Relaxed structures: Fd-3m MgCu2(111) on P4/mmm Ca3BN3(110)

2 cells of MgCu2(111) on 1 of Ca3BN3(110), with [10-1] along [1-10]; the film is strained by +2.1% and −4.7% in the plane and +1.1% along its normal. The learned potential PET-MAD placed the film on the substrate, for up to three pairs of terminations. DFT then relaxed up to 6 Å on each side of the interface, with the rest of the substrate held and the rest of the film rigid, and the same atoms of each slab alone.

The interface (9 B, 27 Ca, 24 Cu, 12 Mg and 27 N atoms), relaxed in r2SCAN+rVV10:
99
Lattice="5.0128 0 0 0 8.0988 0 0 0 48" pbc="T T F"
Ca 2.508 2.194 7.33
B 0 4.04 7.337
Ca 2.509 5.897 7.33
N 5.007 2.688 7.385
N 0.003 5.391 7.393
N 2.503 8.093 7.44
Ca 0.003 8.097 7.467
Ca 0 2.271 9.841
B 2.507 4.05 9.845
Ca 0.002 5.825 9.843
N 2.504 2.705 9.851
N 2.509 5.395 9.855
N 0 8.097 9.853
Ca 2.507 8.096 9.887
Ca 0 0 12.352
N 2.506 0 12.352
Ca 2.506 2.25 12.352
N 0 2.703 12.352
B 0 4.049 12.352
N 0 5.396 12.352
Ca 2.506 5.848 12.352
N 0 0 14.858
Ca 2.506 0 14.858
Ca 0 2.25 14.858
N 2.506 2.703 14.858
B 2.506 4.049 14.858
N 2.506 5.396 14.858
Ca 0 5.848 14.858
Ca 0 0 17.365
N 2.506 0 17.365
Ca 2.506 2.25 17.365
N 0 2.703 17.365
B 0 4.049 17.365
N 0 5.396 17.365
Ca 2.506 5.848 17.365
N 0 0 19.871
Ca 2.506 0 19.871
Ca 0 2.25 19.871
N 2.506 2.703 19.871
B 2.506 4.049 19.871
N 2.506 5.396 19.871
Ca 0 5.848 19.871
Ca 0 0 22.378
N 2.506 0 22.378
Ca 2.506 2.25 22.378
N 0 2.703 22.378
B 0 4.049 22.378
N 0 5.396 22.378
Ca 2.506 5.848 22.378
N 2.506 5.368 24.816
Ca 0 5.862 24.794
N 0 0.025 24.924
Ca 2.506 0.001 24.901
Ca 0 2.266 24.899
N 2.506 2.674 24.921
B 2.506 4.022 24.871
B 0 4.113 27.125
N 0 5.441 27.096
N 0 2.776 27.33
Ca 2.506 5.691 27.414
Ca 0 7.976 27.357
N 2.506 7.993 27.449
Ca 2.506 2.191 27.529
Mg 0 3.504 29.422
Mg 2.507 7.866 29.487
Cu 2.507 3.668 30.531
Cu 1.277 5.691 30.725
Cu 3.736 5.691 30.725
Cu 0 7.738 30.779
Cu 1.234 1.651 30.851
Cu 3.779 1.651 30.851
Mg 0.001 3.693 32.282
Mg 2.507 7.715 32.323
Cu 2.507 2.368 32.789
Cu 0.001 6.341 32.768
Mg 0.001 0.943 33.327
Mg 2.507 4.987 33.292
Cu 2.507 0.939 34.817
Cu 1.252 2.961 34.828
Cu 3.762 2.962 34.828
Cu 0.001 4.983 34.817
Cu 1.255 7.006 34.816
Cu 3.759 7.006 34.817
Mg 0 0.915 36.333
Mg 2.507 4.965 36.333
Cu 0.001 3.599 36.857
Cu 2.507 7.649 36.857
Mg 2.506 2.229 37.335
Mg 0 6.279 37.335
Cu 1.247 0.207 38.845
Cu 3.76 0.202 38.85
Cu 1.254 4.252 38.85
Cu 3.753 4.256 38.845
Cu 5.006 2.236 38.853
Cu 2.5 6.285 38.853
Mg 2.505 2.188 40.321
Mg 5.012 6.237 40.321
Cu 0.002 0.866 40.79
Cu 2.508 4.915 40.79

The strained slab of Fd-3m MgCu2(111) alone (24 Cu and 12 Mg atoms), relaxed in r2SCAN+rVV10:
36
Lattice="5.0128 0 0 0 8.0988 0 0 0 25.6" pbc="T T F"
Mg 0 3.73 7.098
Mg 2.507 7.779 7.098
Cu 1.237 1.694 8.437
Cu 3.777 1.694 8.437
Cu 2.507 3.73 8.38
Cu 1.27 5.744 8.437
Cu 3.743 5.743 8.437
Cu 0 7.78 8.38
Mg 0.001 3.719 9.965
Mg 2.507 7.769 9.965
Cu 2.507 2.36 10.44
Cu 0.001 6.409 10.44
Mg 0.001 0.981 10.958
Mg 2.507 5.03 10.958
Cu 2.508 0.978 12.476
Cu 1.254 3.002 12.478
Cu 3.761 3.003 12.478
Cu 0.002 5.027 12.476
Cu 1.255 7.052 12.478
Cu 3.76 7.052 12.478
Mg 0.001 0.968 13.988
Mg 2.507 5.018 13.988
Cu 0.001 3.652 14.512
Cu 2.508 7.702 14.512
Mg 2.507 2.283 14.99
Mg 0.001 6.332 14.99
Cu 1.248 0.26 16.499
Cu 3.761 0.256 16.505
Cu 5.007 2.289 16.508
Cu 1.255 4.305 16.505
Cu 3.754 4.309 16.499
Cu 2.5 6.339 16.508
Mg 2.506 2.241 17.976
Mg 0 6.29 17.976
Cu 0.003 0.919 18.445
Cu 2.509 4.968 18.445

The interface (9 B, 27 Ca, 24 Cu, 12 Mg and 27 N atoms), relaxed in r2SCAN+rVV10:
99
Lattice="5.0128 0 0 0 8.0988 0 0 0 46.08" pbc="T T F"
Ca 2.508 2.194 6.624
B 0 4.04 6.632
Ca 2.509 5.897 6.625
N 5.007 2.688 6.68
N 0.003 5.391 6.688
N 2.503 8.093 6.735
Ca 0.003 8.097 6.761
Ca 0 2.271 9.136
N 2.504 2.705 9.146
B 2.507 4.05 9.14
Ca 0.002 5.825 9.137
N 0 8.097 9.148
N 2.509 5.395 9.15
Ca 2.507 8.096 9.182
Ca 0 0 11.647
N 2.506 0 11.647
Ca 2.506 2.25 11.647
N 0 2.703 11.647
B 0 4.049 11.647
N 0 5.396 11.647
Ca 2.506 5.848 11.647
N 0 0 14.153
Ca 2.506 0 14.153
Ca 0 2.25 14.153
N 2.506 2.703 14.153
B 2.506 4.049 14.153
N 2.506 5.396 14.153
Ca 0 5.848 14.153
Ca 0 0 16.659
N 2.506 0 16.659
Ca 2.506 2.25 16.659
N 0 2.703 16.659
B 0 4.049 16.659
N 0 5.396 16.659
Ca 2.506 5.848 16.659
N 0 0 19.166
Ca 2.506 0 19.166
Ca 0 2.25 19.166
N 2.506 2.703 19.166
B 2.506 4.049 19.166
N 2.506 5.396 19.166
Ca 0 5.848 19.166
Ca 0 0 21.672
N 2.506 0 21.672
Ca 2.506 2.25 21.672
N 0 2.703 21.672
B 0 4.049 21.672
N 0 5.396 21.672
Ca 2.506 5.848 21.672
Ca 2.507 0.025 24.098
B 2.507 3.984 24.142
N 2.507 5.332 24.069
Ca 0 5.787 24.114
N 2.507 2.637 24.199
Ca 0 2.253 24.295
N 0 8.064 24.274
N 0 5.294 26.395
N 0.001 2.602 26.634
Ca 2.507 5.679 26.55
Ca 0.001 7.885 26.729
B 0 3.977 26.762
Ca 2.507 2.203 26.942
N 2.507 7.963 27.267
Cu 0.002 2.618 28.78
Cu 2.508 6.724 29.026
Cu 1.298 0.61 29.111
Cu 3.718 0.61 29.112
Cu 1.253 4.638 29.088
Cu 3.764 4.638 29.088
Mg 2.509 2.674 30.42
Mg 0.002 6.714 30.456
Cu 0.003 1.346 30.954
Cu 2.509 5.454 31.014
Mg 0.002 3.974 31.509
Mg 2.509 8.072 31.573
Cu 1.246 1.97 33.017
Cu 3.773 1.97 33.017
Cu 2.509 3.983 32.954
Cu 1.252 6.008 33.048
Cu 3.766 6.008 33.048
Cu 0.003 8.04 33.017
Mg 0.002 3.982 34.558
Mg 2.509 8.031 34.558
Cu 2.51 2.608 35.048
Cu 0.003 6.657 35.048
Mg 0.002 1.239 35.535
Mg 2.509 5.289 35.535
Cu 2.506 1.233 37.054
Cu 1.255 3.259 37.055
Cu 3.761 3.26 37.057
Cu 0 5.283 37.054
Cu 1.255 7.309 37.057
Cu 3.761 7.309 37.055
Mg 0.001 1.235 38.539
Mg 2.507 5.285 38.539
Cu 0.001 3.91 39.066
Cu 2.507 7.96 39.066
Mg 2.507 2.546 39.526
Mg 0.001 6.596 39.526

The strained slab of Fd-3m MgCu2(111) alone (24 Cu and 12 Mg atoms), relaxed in r2SCAN+rVV10:
36
Lattice="5.0128 0 0 0 8.0988 0 0 0 24" pbc="T T F"
Cu 1.279 0.705 6.774
Cu 3.74 0.705 6.774
Cu 0.003 2.745 6.782
Cu 1.233 4.754 6.774
Cu 3.785 4.754 6.774
Cu 2.509 6.794 6.782
Mg 2.509 2.721 8.063
Mg 0.003 6.77 8.063
Cu 0.003 1.342 8.707
Cu 2.51 5.392 8.707
Mg 0.003 4.031 9.216
Mg 2.51 8.08 9.216
Cu 1.254 1.978 10.706
Cu 3.767 1.977 10.707
Cu 2.511 3.992 10.693
Cu 1.26 6.026 10.707
Cu 3.76 6.027 10.706
Cu 0.004 8.042 10.693
Mg 0.004 3.993 12.232
Mg 2.51 8.043 12.232
Cu 2.511 2.619 12.722
Cu 0.005 6.668 12.722
Mg 0.004 1.25 13.209
Mg 2.51 5.3 13.209
Cu 2.508 1.245 14.728
Cu 1.256 3.271 14.729
Cu 3.762 3.271 14.731
Cu 0.001 5.294 14.728
Cu 1.256 7.321 14.731
Cu 3.762 7.32 14.729
Mg 0.003 1.247 16.213
Mg 2.509 5.296 16.213
Cu 0.002 3.922 16.74
Cu 2.509 7.971 16.74
Mg 2.509 2.557 17.2
Mg 0.002 6.607 17.2

The interface (9 B, 27 Ca, 24 Cu, 12 Mg and 27 N atoms), relaxed in r2SCAN+rVV10:
99
Lattice="5.0128 0 0 0 8.0988 0 0 0 46.08" pbc="T T F"
Ca 2.508 2.194 6.626
B 0 4.04 6.633
Ca 2.509 5.897 6.626
N 5.007 2.688 6.681
N 0.003 5.391 6.689
N 2.503 8.093 6.736
Ca 0.003 8.097 6.763
Ca 0 2.271 9.137
N 2.504 2.705 9.147
B 2.507 4.05 9.141
Ca 0.002 5.825 9.139
N 0 8.097 9.149
N 2.509 5.395 9.151
Ca 2.507 8.096 9.183
Ca 0 0 11.648
N 2.506 0 11.648
Ca 2.506 2.25 11.648
N 0 2.703 11.648
B 0 4.049 11.648
N 0 5.396 11.648
Ca 2.506 5.848 11.648
N 0 0 14.154
Ca 2.506 0 14.154
Ca 0 2.25 14.154
N 2.506 2.703 14.154
B 2.506 4.049 14.154
N 2.506 5.396 14.154
Ca 0 5.848 14.154
Ca 0 0 16.661
N 2.506 0 16.661
Ca 2.506 2.25 16.661
N 0 2.703 16.661
B 0 4.049 16.661
N 0 5.396 16.661
Ca 2.506 5.848 16.661
N 0 0 19.167
Ca 2.506 0 19.167
Ca 0 2.25 19.167
N 2.506 2.703 19.167
B 2.506 4.049 19.167
N 2.506 5.396 19.167
Ca 0 5.848 19.167
Ca 0 0 21.673
N 2.506 0 21.673
Ca 2.506 2.25 21.673
N 0 2.703 21.673
B 0 4.049 21.673
N 0 5.396 21.673
Ca 2.506 5.848 21.673
Ca 0 2.264 24.081
N 2.506 2.765 24.078
Ca 2.507 0.008 24.183
B 2.507 4.109 24.159
N 2.507 5.456 24.246
Ca 0 5.843 24.234
N 0 8.09 24.233
N 0 2.733 26.365
B 0 4.054 26.524
Ca 0.001 0.176 26.649
Ca 2.507 2.474 26.609
N 0.001 5.395 26.722
N 2.507 0.187 26.81
Ca 2.507 5.981 26.843
Mg 2.507 0.461 28.897
Mg 0.001 4.876 28.919
Cu 2.507 3.423 29.54
Cu 0.001 7.437 29.677
Mg 0.001 2.015 30.047
Mg 2.508 5.973 30.26
Cu 2.508 1.942 31.515
Cu 1.246 3.965 31.623
Cu 3.77 3.965 31.622
Cu 1.263 8.03 31.647
Cu 3.753 8.03 31.647
Cu 0.002 5.99 31.652
Mg 0.002 1.94 33.102
Mg 2.508 5.979 33.182
Cu 2.508 0.597 33.643
Cu 0.002 4.603 33.665
Mg 2.508 3.239 34.128
Mg 0.002 7.304 34.145
Cu 1.257 1.204 35.674
Cu 3.76 1.206 35.674
Cu 0.002 3.233 35.678
Cu 1.253 5.255 35.674
Cu 3.763 5.254 35.674
Cu 2.509 7.282 35.678
Mg 2.508 3.213 37.153
Mg 0.001 7.262 37.153
Cu 0.001 1.855 37.664
Cu 2.507 5.904 37.664
Mg 2.507 0.478 38.288
Mg 0.001 4.527 38.288
Cu 0.005 0.461 39.6
Cu 1.279 2.501 39.599
Cu 3.738 2.498 39.602
Cu 2.511 4.51 39.6
Cu 1.232 6.547 39.602
Cu 3.786 6.55 39.599

The strained slab of Fd-3m MgCu2(111) alone (24 Cu and 12 Mg atoms), relaxed in r2SCAN+rVV10:
36
Lattice="5.0128 0 0 0 8.0988 0 0 0 24" pbc="T T F"
Mg 2.507 0.672 6.728
Mg 0.001 4.722 6.728
Cu 2.507 3.346 7.219
Cu 0.001 7.395 7.219
Mg 0.001 1.971 7.726
Mg 2.507 6.02 7.726
Cu 2.508 1.969 9.246
Cu 1.253 3.994 9.233
Cu 3.762 3.994 9.233
Cu 0.001 6.018 9.246
Cu 1.256 8.043 9.234
Cu 3.759 8.043 9.233
Mg 0.002 1.954 10.746
Mg 2.508 6.003 10.746
Cu 2.508 0.589 11.256
Cu 0.002 4.638 11.256
Mg 2.508 3.27 11.754
Mg 0.002 7.32 11.754
Cu 1.257 1.231 13.272
Cu 3.76 1.232 13.271
Cu 0.002 3.259 13.275
Cu 1.253 5.282 13.271
Cu 3.763 5.28 13.272
Cu 2.509 7.309 13.275
Mg 2.508 3.239 14.75
Mg 0.002 7.289 14.75
Cu 0.001 1.881 15.261
Cu 2.507 5.931 15.261
Mg 2.508 0.504 15.885
Mg 0.001 4.554 15.885
Cu 0.005 0.487 17.197
Cu 1.279 2.528 17.196
Cu 3.739 2.524 17.2
Cu 2.511 4.537 17.197
Cu 1.232 6.574 17.2
Cu 3.786 6.577 17.196
